Relaxed surfaces of CuLi (P4/nmm)

Miller indices refer to the conventional cell with roughly a = 2.6 Å, c = 7.8 Å. A slab's termination, or an adsorbate's site, needn't be the most stable one. Unless it was free, the lattice is the bulk crystal's, which may come from another functional.

A (001) slab (4 Cu and 4 Li atoms), relaxed in r2SCAN+rVV10:
8
Lattice="2.5985 0 0 0 2.5985 0 0 0 27.5605" pbc="T T F"
Li 1.949 1.949 7.121
Cu 0.65 0.65 8.913
Cu 1.949 1.949 10.606
Li 0.65 0.65 12.491
Li 1.949 1.949 15.07
Cu 0.65 0.65 16.954
Cu 1.949 1.949 18.647
Li 0.65 0.65 20.44

A (313) slab (28 Cu and 28 Li atoms), relaxed in r2SCAN+rVV10:
56
Lattice="8.3956 0 0 -0.8042 8.1776 0 0 0 25.1657" pbc="T T F"
Li 6.314 1.667 6.299
Li 1.687 0.639 7.08
Li 5.39 6.384 7.267
Cu -0.205 2.431 7.766
Li 0.731 4.868 7.84
Cu 6.412 4.027 7.875
Cu 7.905 0.143 8.239
Li 4.007 3.39 8.218
Cu 6.114 1.706 8.741
Cu 7.25 6.037 9.014
Li 3.957 0.783 9.328
Li 1.348 2.342 9.535
Cu 5.286 7.485 9.514
Li 3.114 6.309 9.737
Cu 7.462 3.51 9.912
Cu 5.354 4.965 9.952
Li 0.38 7.873 10.046
Cu 7.436 1.094 10.71
Cu 5.345 2.549 10.885
Li 3.246 3.971 10.903
Li 0.473 5.327 10.852
Cu 6.687 6.794 11.345
Cu 5.307 0.128 11.621
Li 3.105 1.577 11.815
Li 0.396 2.911 11.981
Cu 6.602 4.354 12.064
Cu 4.559 5.83 12.18
Li 2.317 7.252 12.403
Li 0.449 0.451 12.762
Cu 6.602 1.873 12.986
Cu 4.56 3.349 13.102
Li 2.37 4.792 13.185
Li -0.339 6.126 13.351
Cu 5.854 7.575 13.544
Cu 4.475 0.909 13.821
Li 2.293 2.376 14.313
Li 7.915 3.732 14.263
Cu 5.817 5.154 14.281
Cu 3.726 6.609 14.456
Li 1.582 8.008 15.12
Cu 5.808 2.738 15.214
Cu 3.699 4.193 15.254
Li 8.047 1.394 15.429
Li 1.418 5.361 15.631
Cu 5.875 0.218 15.652
Li 7.205 6.92 15.837
Cu 3.911 1.666 16.152
Cu 5.048 5.997 16.425
Li 7.155 4.313 16.948
Cu 3.256 7.56 16.927
Li 2.035 2.835 17.326
Cu 4.75 3.676 17.29
Cu 2.971 5.272 17.4
Li 5.771 1.319 17.898
Li 1.079 7.064 18.086
Li 4.848 6.036 18.866

A (216) slab (24 Cu and 24 Li atoms), relaxed in r2SCAN+rVV10:
48
Lattice="5.8103 0 0 -2.3241 10.5994 0 0 0 26.0315" pbc="T T F"
Li 3.722 5.314 7.088
Li 1.046 7.775 7.734
Cu 1.319 5.408 8.233
Li -1.562 8.717 8.546
Li 4.22 1.782 8.755
Cu -0.507 4.063 8.786
Cu -0.872 6.4 8.994
Li 1.502 2.698 9.602
Cu 3.172 4.66 9.567
Cu 2.598 7.003 9.667
Li 1.994 9.47 9.757
Li -0.342 10.262 10.446
Cu 0.83 5.325 10.55
Cu 0.301 7.796 10.555
Li 4.946 3.369 11.072
Cu 3.784 8.478 11.328
Li 5.525 0.43 11.394
Cu 4.336 6.058 11.356
Li 2.578 4.181 11.973
Cu 2.03 6.821 12.121
Li 3.211 1.211 12.162
Cu 1.438 9.254 12.269
Li 0.241 4.98 12.98
Cu -0.292 7.582 12.986
Cu -0.87 10 13.046
Li 0.921 2.002 13.052
Cu 3.21 8.327 13.762
Cu 4.942 0.161 13.91
Li 3.761 5.771 13.869
Li 4.395 2.802 14.058
Li 1.447 6.552 14.637
Cu 2.636 0.924 14.675
Cu 0.864 9.104 14.703
Li 2.026 3.613 14.959
Cu 0.332 1.657 15.481
Cu -1.463 9.786 15.477
Li -0.82 7.32 15.586
Li 2.654 8.112 16.274
Li -0.34 4.284 16.43
Cu 2.051 10.579 16.364
Cu 3.8 2.323 16.464
Cu 2.034 0.582 17.037
Cu 1.669 2.919 17.245
Li 2.752 5.2 17.276
Li 0.4 8.865 17.485
Cu -0.157 1.574 17.798
Li 3.603 9.806 18.297
Li 3.251 1.668 18.944

A (112) slab (14 Cu and 14 Li atoms), relaxed in r2SCAN+rVV10:
28
Lattice="3.6748 0 0 0 8.7885 0 0 0 25.1216" pbc="T T F"
Li 1.837 6.731 6.696
Li 1.837 1.668 7.048
Cu 0 8.658 7.329
Li 0 4.237 8.352
Cu 0 6.63 8.498
Cu 1.837 8.249 8.851
Li 0 1.332 9.315
Cu 1.837 5.993 9.886
Li 1.837 3.569 10.366
Cu 0 7.67 10.653
Li 1.837 0.579 11.191
Cu 0 5.276 11.372
Li 0 2.775 12.102
Cu 1.837 6.907 12.214
Cu 1.837 4.524 12.908
Li 0 8.655 13.019
Cu 0 6.154 13.75
Li 1.837 2.063 13.931
Cu 0 3.761 14.468
Li 1.837 7.861 14.756
Cu 1.837 5.438 15.236
Li 0 1.31 15.807
Cu 1.837 3.182 16.27
Cu 0 4.8 16.623
Li 0 7.194 16.77
Cu 0 2.773 17.793
Li 1.837 0.975 18.074
Li 1.837 4.7 18.425

A (107) slab (22 Cu and 22 Li atoms), relaxed in r2SCAN+rVV10:
44
Lattice="2.5985 0 0 0 19.864 0 0 0 27.9954" pbc="T T F"
Li 0.65 2.024 7.091
Li 0.65 19.239 7.985
Cu 1.949 3.607 8.545
Li 0.65 16.709 9.048
Cu 1.949 1.184 9.225
Cu 0.65 5.408 9.5
Li 0.65 14.23 10.189
Cu 1.949 18.626 10.179
Li 1.949 7.557 10.35
Cu 0.65 2.945 10.494
Cu 1.949 16.185 11.208
Cu 0.65 0.584 11.302
Li 0.65 11.716 11.254
Li 1.949 5.069 11.624
Cu 0.65 18.045 12.25
Cu 1.949 13.701 12.349
Li 0.65 9.445 12.502
Li 1.949 2.568 12.637
Cu 0.65 15.637 13.259
Li 1.949 0.122 13.506
Li 0.65 7.14 13.502
Cu 1.949 11.409 13.532
Li 0.65 4.745 14.489
Cu 0.65 13.322 14.463
Li 1.949 17.591 14.493
Cu 1.949 9.094 14.736
Li 0.65 2.298 15.359
Li 1.949 15.286 15.494
Cu 0.65 11.03 15.646
Cu 1.949 6.685 15.746
Li 0.65 19.661 16.371
Cu 1.949 4.283 16.693
Li 1.949 13.015 16.742
Cu 0.65 8.546 16.787
Cu 1.949 1.921 17.501
Li 0.65 17.174 17.646
Cu 0.65 6.105 17.817
Li 1.949 10.501 17.806
Cu 1.949 19.323 18.495
Cu 0.65 3.682 18.771
Li 1.949 8.022 18.947
Cu 0.65 1.259 19.451
Li 1.949 5.491 20.01
Li 1.949 2.843 20.904

A (214) slab (22 Cu and 22 Li atoms), relaxed in r2SCAN+rVV10:
44
Lattice="5.8103 0 0 2.3241 9.2379 0 0 0 25.4119" pbc="T T F"
Li 2.569 3.296 6.719
Li 5.687 5.583 7.797
Li 5.304 8.829 7.781
Cu 5.987 3.163 7.872
Cu 4.165 1.741 8.148
Li 3.041 6.292 8.639
Li 0.309 0.256 8.731
Cu 3.779 3.974 8.807
Cu 2.023 2.158 9.013
Cu 1.435 4.434 9.609
Li 6.677 6.925 10.017
Cu 5.49 2.637 10.126
Li 3.804 0.639 10.295
Cu 4.957 5.033 10.602
Li 4.27 7.456 10.827
Cu 3.173 3.193 11.041
Li 1.402 1.215 11.267
Cu 2.606 5.564 11.507
Cu 6.679 3.794 11.988
Li 2.082 8.11 12.029
Li 4.944 1.87 12.468
Cu 6.108 6.166 12.481
Cu 4.351 4.359 12.931
Li 5.515 8.655 12.943
Li 2.567 2.415 13.382
Cu 3.779 6.731 13.424
Cu 2.043 4.961 13.904
Li 0.922 0.071 14.145
Cu 7.285 7.332 14.371
Li 6.189 3.069 14.585
Cu 5.501 5.492 14.809
Li 4.33 0.648 15.117
Cu 4.969 7.888 15.286
Li 3.782 3.6 15.394
Cu 3.213 6.091 15.803
Cu 2.625 8.367 16.398
Cu 6.68 6.55 16.605
Li 2.015 1.031 16.681
Li 1.608 4.233 16.773
Cu 6.293 8.784 17.264
Cu 4.471 7.362 17.54
Li 5.154 1.696 17.631
Li 4.772 4.942 17.614
Li 2.079 7.229 18.693

A (215) slab (24 Cu and 24 Li atoms), relaxed in r2SCAN+rVV10:
48
Lattice="5.8103 0 0 0 9.8739 0 0 0 26.2654" pbc="T T F"
Li 0.249 4.311 6.899
Li 3.364 6.727 7.76
Cu 3.645 4.303 8.038
Li 0.625 0.702 8.266
Cu 1.839 2.879 8.474
Li 0.753 7.455 8.672
Cu 1.462 5.169 8.912
Li 3.792 1.419 9.242
Cu 5.493 3.394 9.284
Cu 4.916 5.721 9.632
Li 4.333 8.236 9.882
Cu 3.165 3.964 10.338
Cu 2.634 6.421 10.599
Li 1.441 1.969 10.691
Li 1.972 8.878 10.664
Cu 0.845 4.624 11.21
Cu 0.29 7.026 11.429
Li 4.895 2.687 11.651
Li 5.52 9.561 11.722
Cu 4.356 5.307 12.056
Cu 3.767 7.715 12.418
Li 3.214 0.391 12.598
Li 2.573 3.403 12.704
Cu 2.027 5.981 13
Cu 1.459 8.379 13.266
Li 0.913 1.084 13.561
Li 0.272 4.095 13.668
Cu 5.529 6.645 13.847
Cu 4.941 9.053 14.209
Li 3.777 4.799 14.544
Li 4.401 1.799 14.615
Cu 3.196 7.334 14.837
Cu 2.641 9.736 15.055
Li 2.045 2.517 15.574
Li 1.514 5.483 15.602
Cu 0.852 7.939 15.666
Cu 0.321 0.522 15.928
Li 4.964 6.124 16.383
Cu 4.381 8.639 16.633
Cu 3.803 1.093 16.981
Li 5.505 3.068 17.024
Cu 2.024 9.191 17.353
Li 2.733 6.906 17.593
Cu 1.648 1.607 17.791
Li 2.861 3.784 18
Cu 5.652 0.183 18.227
Li 0.123 7.633 18.505
Li 3.237 0.175 19.367

A (213) slab (20 Cu and 20 Li atoms), relaxed in r2SCAN+rVV10:
40
Lattice="5.8103 0 0 -1.1621 8.7113 0 0 0 24.303" pbc="T T F"
Li 4.907 2.52 6.528
Li 4.055 7.415 7.027
Cu 2.497 2.161 7.616
Cu 0.685 0.702 7.715
Li 2.177 4.589 7.799
Li 1.465 7.867 8.278
Cu 4.35 1.027 8.645
Cu 0.303 2.833 8.675
Li -0.392 5.168 8.808
Cu 3.753 3.219 9.464
Li -0.905 8.068 9.699
Cu 2.001 1.372 9.798
Li 3.17 5.635 10.139
Cu 1.461 3.713 10.574
Cu 5.487 1.842 10.814
Li 2.587 8.596 10.861
Li 0.854 6.128 11.137
Cu 4.941 4.166 11.458
Cu 3.183 2.333 11.758
Li 1.41 0.357 11.999
Li 4.4 6.619 12.304
Cu 2.627 4.642 12.545
Cu 0.869 2.81 12.845
Li 4.956 0.848 13.166
Li 2.061 7.091 13.442
Cu 0.323 5.133 13.489
Cu 4.35 3.263 13.729
Li 2.64 1.341 14.164
Cu 3.81 5.603 14.506
Li -0.257 7.62 14.605
Cu 2.058 3.756 14.839
Li 0.392 1.807 15.495
Cu -0.303 4.143 15.628
Cu 1.46 5.948 15.658
Li 3.183 7.82 16.025
Li 3.634 2.387 16.504
Cu -0.685 6.274 16.588
Cu 3.313 4.814 16.687
Li 0.593 8.272 17.276
Li 0.904 4.456 17.775

A (110) slab (14 Cu and 14 Li atoms), relaxed in r2SCAN+rVV10:
28
Lattice="3.6748 0 0 0 7.9833 0 0 0 25.1643" pbc="T T F"
Li 1.837 2.215 6.4
Li 0 5.769 6.4
Cu 0 0.741 7.376
Cu 1.837 7.243 7.376
Li 0 2.846 8.662
Li 1.837 5.137 8.662
Cu 1.837 0.978 9.027
Cu 0 7.006 9.027
Cu 0 0.868 10.741
Li 1.837 2.798 10.748
Li 0 5.185 10.748
Cu 1.837 7.116 10.741
Cu 1.837 0.835 12.582
Li 0 2.698 12.582
Li 1.837 5.285 12.582
Cu 0 7.149 12.582
Cu 0 0.868 14.423
Li 1.837 2.798 14.416
Li 0 5.185 14.416
Cu 1.837 7.116 14.423
Cu 1.837 0.978 16.137
Cu 0 7.006 16.137
Li 0 2.846 16.503
Li 1.837 5.137 16.503
Cu 0 0.741 17.789
Cu 1.837 7.243 17.789
Li 1.837 2.215 18.764
Li 0 5.769 18.764

A (106) slab (18 Cu and 18 Li atoms), relaxed in r2SCAN+rVV10 with the first 16 atoms held:
36
Lattice="2.5985 0 0 0 17.5158 0 0 0 26.6776" pbc="T T F"
Li 1.949 5.456 11.317
Cu 0.65 1.13 11.421
Cu 1.949 14.412 11.704
Li 0.65 10.086 11.807
Li 1.949 3.143 12.502
Cu 0.65 16.333 12.605
Cu 1.949 12.099 12.888
Li 0.65 7.773 12.992
Li 1.949 0.83 13.686
Cu 0.65 14.02 13.79
Cu 1.949 9.786 14.072
Li 0.65 5.46 14.176
Li 1.949 16.033 14.87
Cu 0.65 11.707 14.974
Cu 1.949 7.473 15.257
Li 0.65 3.147 15.36
Li 0.65 2.119 7.058
Li 0.65 17.105 8.202
Cu 1.949 3.84 8.339
Cu 0.65 5.703 9.181
Cu 1.949 1.489 9.269
Li 0.65 14.766 9.497
Li 1.949 7.889 9.915
Cu 0.65 3.357 10.34
Cu 1.949 16.728 10.477
Li 0.65 12.391 10.657
Li 1.949 13.728 16.02
Cu 0.65 9.391 16.2
Cu 1.949 5.246 16.338
Li 0.65 0.714 16.763
Li 1.949 11.353 17.181
Cu 0.65 7.114 17.409
Cu 1.949 2.9 17.497
Cu 0.65 4.763 18.338
Li 1.949 9.014 18.475
Li 1.949 6.484 19.62

A (223) slab (24 Cu and 24 Li atoms), relaxed in r2SCAN+rVV10:
48
Lattice="3.6748 0 0 1.8374 16.8913 0 0 0 25.4667" pbc="T T F"
Li 3.675 6.446 6.361
Li 1.837 14.229 7.554
Cu 1.837 6.579 7.987
Li 1.837 9.582 7.989
Li 1.837 4.159 8.154
Cu 3.675 7.955 8.544
Li 1.837 0.813 9.035
Cu 3.675 14.642 9.152
Li 3.675 12.214 9.32
Cu 3.675 5.712 9.388
Cu 1.837 16.058 9.571
Li 3.675 3.338 10.171
Cu 1.837 7.529 10.158
Li 3.675 9.416 10.457
Cu 1.837 13.909 10.6
Cu 1.837 5.162 10.972
Cu 3.675 15.725 11.26
Li 1.837 11.609 11.406
Li 3.675 0.618 11.483
Cu 3.675 6.849 11.655
Li 1.837 2.765 11.974
Cu 3.675 13.407 12.194
Li 1.837 8.684 12.351
Cu 3.675 4.54 12.623
Cu 1.837 15.101 12.844
Li 3.675 10.957 13.115
Cu 1.837 6.234 13.273
Li 3.675 16.876 13.493
Cu 1.837 12.792 13.812
Li 3.675 2.131 13.984
Li 3.675 8.032 14.061
Cu 1.837 3.916 14.207
Cu 3.675 14.478 14.495
Cu 3.675 5.732 14.866
Li 1.837 10.225 15.01
Cu 3.675 12.112 15.309
Li 1.837 16.303 15.296
Cu 3.675 3.583 15.895
Li 1.837 7.427 16.147
Cu 1.837 13.929 16.079
Cu 1.837 4.999 16.315
Li 1.837 1.936 16.432
Cu 1.837 11.686 16.922
Li 3.675 15.482 17.313
Li 3.675 10.058 17.478
Cu 3.675 13.062 17.48
Li 3.675 5.412 17.912
Li 1.837 13.195 19.106

A (112) slab (14 Cu and 14 Li atoms), relaxed in r2SCAN+rVV10:
28
Lattice="3.6748 0 0 0 8.7885 0 0 0 26.4278" pbc="T T F"
Li 0 5.955 6.637
Li 1.837 3.577 8.275
Cu 1.837 6.009 8.286
Li 1.837 0.3 8.558
Cu 0 7.361 8.901
Cu 0 5.079 9.626
Li 0 2.687 10.244
Cu 1.837 6.87 10.492
Li 0 8.715 10.922
Cu 1.837 4.474 11.199
Cu 0 6.095 11.947
Li 1.837 2.087 12.058
Cu 0 3.77 12.846
Li 1.837 7.88 12.76
Cu 1.837 5.356 13.582
Li 0 1.246 13.667
Li 0 7.039 14.37
Cu 1.837 3.031 14.481
Cu 0 4.652 15.229
Li 1.837 0.411 15.506
Cu 0 2.256 15.935
Li 1.837 6.439 16.183
Cu 1.837 4.047 16.802
Cu 1.837 1.765 17.527
Li 0 0.037 17.87
Cu 0 3.117 18.141
Li 0 5.549 18.153
Li 1.837 3.17 19.791

A (105) slab (16 Cu and 16 Li atoms), relaxed in r2SCAN+rVV10 with the first 14 atoms held:
32
Lattice="2.5985 0 0 0 15.249 0 0 0 26.2545" pbc="T T F"
Li 1.949 6.156 11.022
Li 0.65 10.81 11.151
Cu 0.65 1.851 11.462
Cu 1.949 12.901 12.072
Li 1.949 3.942 12.383
Li 0.65 8.596 12.511
Cu 0.65 14.887 12.822
Cu 1.949 10.687 13.433
Li 1.949 1.728 13.743
Li 0.65 6.382 13.872
Cu 0.65 12.673 14.182
Cu 1.949 8.473 14.793
Li 1.949 14.764 15.103
Li 0.65 4.168 15.232
Li 0.65 2.488 7.034
Cu 1.949 4.309 8.176
Li 0.65 0.057 8.376
Cu 0.65 6.232 8.869
Cu 1.949 2.034 9.293
Li 1.949 8.472 9.427
Li 0.65 13.016 9.808
Cu 0.65 3.988 10.208
Cu 1.949 15.095 10.665
Cu 0.65 10.479 15.59
Cu 1.949 6.337 16.046
Li 1.949 12.557 16.447
Li 0.65 1.852 16.828
Cu 0.65 8.29 16.961
Cu 1.949 4.092 17.385
Li 1.949 10.267 17.878
Cu 0.65 6.016 18.079
Li 1.949 7.837 19.221

A (113) slab (14 Cu and 14 Li atoms), relaxed in r2SCAN+rVV10:
28
Lattice="3.6748 0 0 1.8374 9.7014 0 0 0 26.3012" pbc="T T F"
Li 3.675 5.309 6.904
Li 1.837 2.682 8.194
Cu 1.837 5.097 8.538
Li 1.837 8.162 9.28
Cu 3.675 6.342 9.358
Cu 3.675 3.964 9.697
Li 3.675 1.516 10.044
Cu 1.837 5.637 10.848
Cu 1.837 3.134 11.145
Li 1.837 0.626 11.611
Li 3.675 7.417 11.55
Cu 3.675 4.641 12.153
Cu 3.675 2.189 12.675
Li 1.837 9.249 13.053
Li 1.837 6.284 13.248
Cu 1.837 3.642 13.626
Cu 1.837 1.19 14.148
Li 3.675 5.205 14.69
Li 3.675 8.116 14.751
Cu 3.675 2.697 15.156
Cu 3.675 0.194 15.453
Li 1.837 4.315 16.257
Cu 1.837 1.867 16.605
Cu 3.675 9.19 16.944
Li 1.837 7.371 17.021
Cu 3.675 0.734 17.763
Li 3.675 3.149 18.107
Li 1.837 0.523 19.398

A (111) slab (14 Cu and 14 Li atoms), relaxed in r2SCAN+rVV10:
28
Lattice="3.6748 0 0 1.8374 8.192 0 0 0 26.1029" pbc="T T F"
Li 3.675 6.091 6.399
Li 3.675 1.69 7.558
Cu 1.838 6.8 7.894
Cu 1.838 0.063 8.218
Li 1.838 4.396 8.426
Cu 3.675 6.168 9.389
Cu 1.838 8.082 9.884
Li 1.839 1.774 9.973
Li 3.676 4.006 10.578
Cu 1.838 5.87 11.068
Cu 3.676 7.584 11.477
Li 3.676 1.287 11.937
Li 1.838 3.698 12.441
Cu 3.675 5.51 12.862
Cu 1.837 7.165 13.241
Li 1.837 0.785 13.662
Li 3.673 3.196 14.166
Cu 1.837 5.091 14.626
Cu 3.674 6.805 15.035
Li 3.674 0.477 15.525
Li 1.836 2.709 16.13
Cu 3.674 4.593 16.219
Cu 1.837 6.507 16.714
Li 1.837 0.087 17.677
Cu 1.837 4.42 17.885
Cu 3.674 5.875 18.209
Li 3.674 2.793 18.545
Li 1.837 6.584 19.704

A (115) slab (18 Cu and 18 Li atoms), relaxed in r2SCAN+rVV10 with the first 16 atoms held:
36
Lattice="3.6748 0 0 1.8374 12.171 0 0 0 27.8856" pbc="T T F"
Li 1.837 9.383 11.891
Cu 1.837 12.003 12.104
Cu 3.675 2.32 12.166
Li 3.675 4.939 12.379
Li 3.675 7.996 13.096
Cu 3.675 10.616 13.309
Cu 1.837 0.933 13.371
Li 1.837 3.552 13.584
Li 1.837 6.609 14.301
Cu 1.837 9.229 14.515
Cu 1.837 11.717 14.576
Li 3.675 2.166 14.79
Li 3.675 5.223 15.506
Cu 3.675 7.842 15.72
Cu 3.675 10.33 15.781
Li 1.837 0.779 15.995
Li 3.675 4.642 7.32
Li 1.837 1.642 7.881
Cu 1.837 3.879 8.785
Li 1.837 12.114 9.376
Cu 3.674 2.408 9.627
Cu 3.675 4.791 9.951
Li 1.837 6.545 10.441
Li 3.674 10.762 10.717
Cu 1.837 1.133 10.811
Cu 1.837 3.608 11.13
Cu 1.837 6.554 16.756
Cu 1.838 9.029 17.075
Li 1.838 11.571 17.168
Li 1.837 3.617 17.445
Cu 3.675 5.371 17.935
Cu 3.675 7.754 18.259
Li 3.676 10.219 18.509
Cu 1.837 6.283 19.1
Li 1.838 8.52 20.005
Li 3.675 5.519 20.566

A (115) slab (28 Cu and 28 Li atoms), relaxed in r2SCAN+rVV10 with the first 12 atoms held:
56
Lattice="3.6748 0 0 1.8374 12.171 0 0 0 33.9116" pbc="T T F"
Li 3.675 5.223 15.506
Cu 3.675 7.842 15.72
Cu 3.675 10.33 15.781
Li 1.837 0.779 15.995
Li 1.837 3.836 16.712
Cu 1.837 6.455 16.925
Cu 1.837 8.943 16.987
Li 1.837 11.563 17.2
Li 3.675 2.449 17.917
Cu 3.675 5.068 18.13
Cu 3.675 7.556 18.192
Li 3.675 10.176 18.405
Li 3.675 4.65 7.468
Li 1.837 1.672 7.891
Cu 1.838 3.857 8.918
Li 1.837 12.086 9.316
Cu 3.675 2.371 9.666
Cu 3.675 4.734 10.101
Li 1.838 6.532 10.406
Li 3.675 10.651 10.652
Cu 1.838 1.072 10.778
Cu 1.838 3.55 11.268
Li 1.837 9.328 11.943
Cu 1.837 11.912 12.008
Cu 3.675 2.238 12.199
Li 3.675 5.123 12.468
Li 3.675 7.969 13.088
Cu 1.838 0.897 13.314
Cu 3.674 10.571 13.284
Li 1.838 3.568 13.743
Li 1.838 6.633 14.334
Cu 1.837 9.219 14.519
Cu 1.837 11.705 14.531
Li 3.675 2.131 14.771
Li 1.837 1.096 19.141
Cu 1.838 3.693 19.381
Cu 1.837 6.18 19.392
Li 1.837 8.765 19.578
Li 1.837 11.831 20.169
Cu 3.674 2.331 20.598
Cu 3.676 4.828 20.628
Li 3.675 7.43 20.824
Li 3.674 10.275 21.444
Cu 1.837 0.99 21.713
Cu 1.838 3.486 21.903
Li 1.838 6.071 21.969
Cu 1.837 11.848 22.644
Cu 3.675 2.155 23.134
Li 3.675 4.747 23.26
Li 1.837 8.866 23.506
Cu 3.674 10.664 23.811
Cu 1.837 0.857 24.246
Li 1.837 3.313 24.596
Cu 1.837 11.541 24.994
Li 3.675 1.555 26.021
Li 3.675 10.748 26.444
